Relaxed structures: Fm-3m Ag(111) on Fm-3m TbN(100)

5 cells of Ag(111) on 3 of TbN(100), with [1-21] along [001]; the film is strained by +2.2% and −1.7% in the plane and +0.1% along its normal. The learned potential PET-MAD placed the film on the substrate, for up to three pairs of terminations. DFT then relaxed up to 6 Å on each side of the interface, with the rest of the substrate held and the rest of the film rigid, and the same atoms of each slab alone.

The interface (Ag25N27Tb27), relaxed in r2SCAN+rVV10:
79
Lattice="3.4758 3.4758 0 -6.9516 3.4758 0 0 0 44.8" pbc="T T F"
N -1.743 1.734 6.604
N 1.733 1.734 6.604
Tb -3.476 3.474 6.571
Tb 0 3.474 6.571
N -1.743 5.21 6.604
Tb -3.476 6.95 6.571
Tb -1.734 1.739 8.943
N -3.481 3.474 8.927
N -0.005 3.474 8.927
N 3.47 3.474 8.927
Tb -5.21 5.214 8.943
Tb -1.734 5.214 8.943
Tb 0 0 11.387
N -1.738 1.738 11.387
N 1.738 1.738 11.387
Tb -3.476 3.476 11.387
Tb 0 3.476 11.387
N -1.738 5.214 11.387
N 0 0 13.844
Tb -1.738 1.738 13.844
Tb 1.738 1.738 13.844
N -3.476 3.476 13.844
N 0 3.476 13.844
Tb -1.738 5.214 13.844
Tb 0 0 16.302
N -1.738 1.738 16.302
N 1.738 1.738 16.302
Tb -3.476 3.476 16.302
Tb 0 3.476 16.302
N -1.738 5.214 16.302
N 0 0 18.76
Tb -1.738 1.738 18.76
Tb 1.738 1.738 18.76
N -3.476 3.476 18.76
N 0 3.476 18.76
Tb -1.738 5.214 18.76
Tb 0 0 21.218
N -1.738 1.738 21.218
N 1.738 1.738 21.218
Tb -3.476 3.476 21.218
Tb 0 3.476 21.218
N -1.738 5.214 21.218
Tb -1.733 1.737 23.675
Tb 1.737 1.742 23.675
N -6.948 3.476 23.693
N -3.474 3.477 23.678
N 0 3.479 23.693
Tb -1.736 5.215 23.669
N -1.745 1.758 26.007
N -5.192 5.208 26.004
N -1.731 5.219 26.02
Tb 0.001 0.002 26.114
Tb -3.474 3.479 26.066
Tb 0.004 3.477 26.112
Ag -1.701 5.232 28.47
Ag -2.292 2.374 28.687
Ag -4.551 4.629 28.706
Ag -0.292 0.381 29.06
Ag 0.414 3.158 29.053
Ag -3.978 2.948 30.975
Ag -1.239 3.696 31.15
Ag -3.229 5.692 31.162
Ag 0.962 1.57 31.258
Ag 1.587 4.416 31.255
Ag -0.678 2.101 33.504
Ag 2.103 2.796 33.504
Ag -5.544 3.491 33.504
Ag -2.763 4.186 33.504
Ag 0.017 4.881 33.504
Ag -0.184 0.511 35.841
Ag -2.269 2.597 35.841
Ag 0.512 3.292 35.841
Ag -4.354 4.682 35.841
Ag -1.574 5.378 35.841
Ag -1.779 1.006 38.199
Ag 1.002 1.701 38.199
Ag -3.865 3.091 38.199
Ag -1.084 3.786 38.199
Ag -3.169 5.872 38.199

The strained slab of Fm-3m Ag(111) alone (Ag25), relaxed in r2SCAN+rVV10:
25
Lattice="3.4758 3.4758 0 -6.9516 3.4758 0 0 0 22.4" pbc="T T F"
Ag -0.279 0.386 6.504
Ag -2.363 2.473 6.503
Ag 0.417 3.164 6.504
Ag -4.45 4.557 6.505
Ag -1.667 5.253 6.504
Ag 0.916 1.58 8.862
Ag -3.952 2.968 8.861
Ag -1.171 3.664 8.861
Ag 1.611 4.361 8.859
Ag -3.256 5.751 8.861
Ag -0.666 2.088 11.201
Ag 2.115 2.784 11.201
Ag -5.532 3.479 11.201
Ag -2.751 4.174 11.201
Ag 0.03 4.869 11.201
Ag -0.171 0.499 13.539
Ag -2.257 2.584 13.539
Ag 0.524 3.28 13.539
Ag -4.342 4.67 13.539
Ag -1.562 5.365 13.539
Ag -1.767 0.993 15.897
Ag 1.014 1.688 15.897
Ag -3.852 3.079 15.897
Ag -1.072 3.774 15.897
Ag -3.157 5.859 15.897
